Relaxed crystal structures

RbNdTa2O7 (P4/mmm), relaxed in r2SCAN:
{"group": "P4/mmm", "cell": {"a": 3.866, "c": 11.189}, "sites": [["Rb", "1a", 0, 0, 0], ["Nd", "1b", 0, 0, 0.5], ["Ta", "2h", 0.5, 0.5, 0.2989], ["O", "1d", 0.5, 0.5, 0.5], ["O", "2h", 0.5, 0.5, 0.139], ["O", "4i", 0, 0.5, 0.3385]]}

Ta3O4 (P-1), relaxed in r2SCAN:
{"group": "P-1", "cell": {"a": 5.316, "b": 5.387, "c": 6.695, "alpha": 95.71, "beta": 104.58, "gamma": 77.74}, "sites": [["Ta", "2i", 0.0552, 0.1099, 0.7376], ["Ta", "2i", 0.6578, 0.2158, 0.9444], ["Ta", "2i", 0.1545, 0.2788, 0.1767], ["O", "2i", 0.5395, 0.0824, 0.2046], ["O", "2i", 0.0926, 0.1812, 0.4355], ["O", "2i", 0.7125, 0.3684, 0.6978], ["O", "2i", 0.2208, 0.4426, 0.8997]]}

Ta3O4 (P-31m), relaxed in r2SCAN:
{"group": "P-31m", "cell": {"a": 5.454, "c": 6.895}, "sites": [["Ta", "6k", 0.2895, 0, 0.1755], ["O", "6k", 0.6542, 0, 0.3174], ["O", "2c", "1/3", "2/3", 0]]}
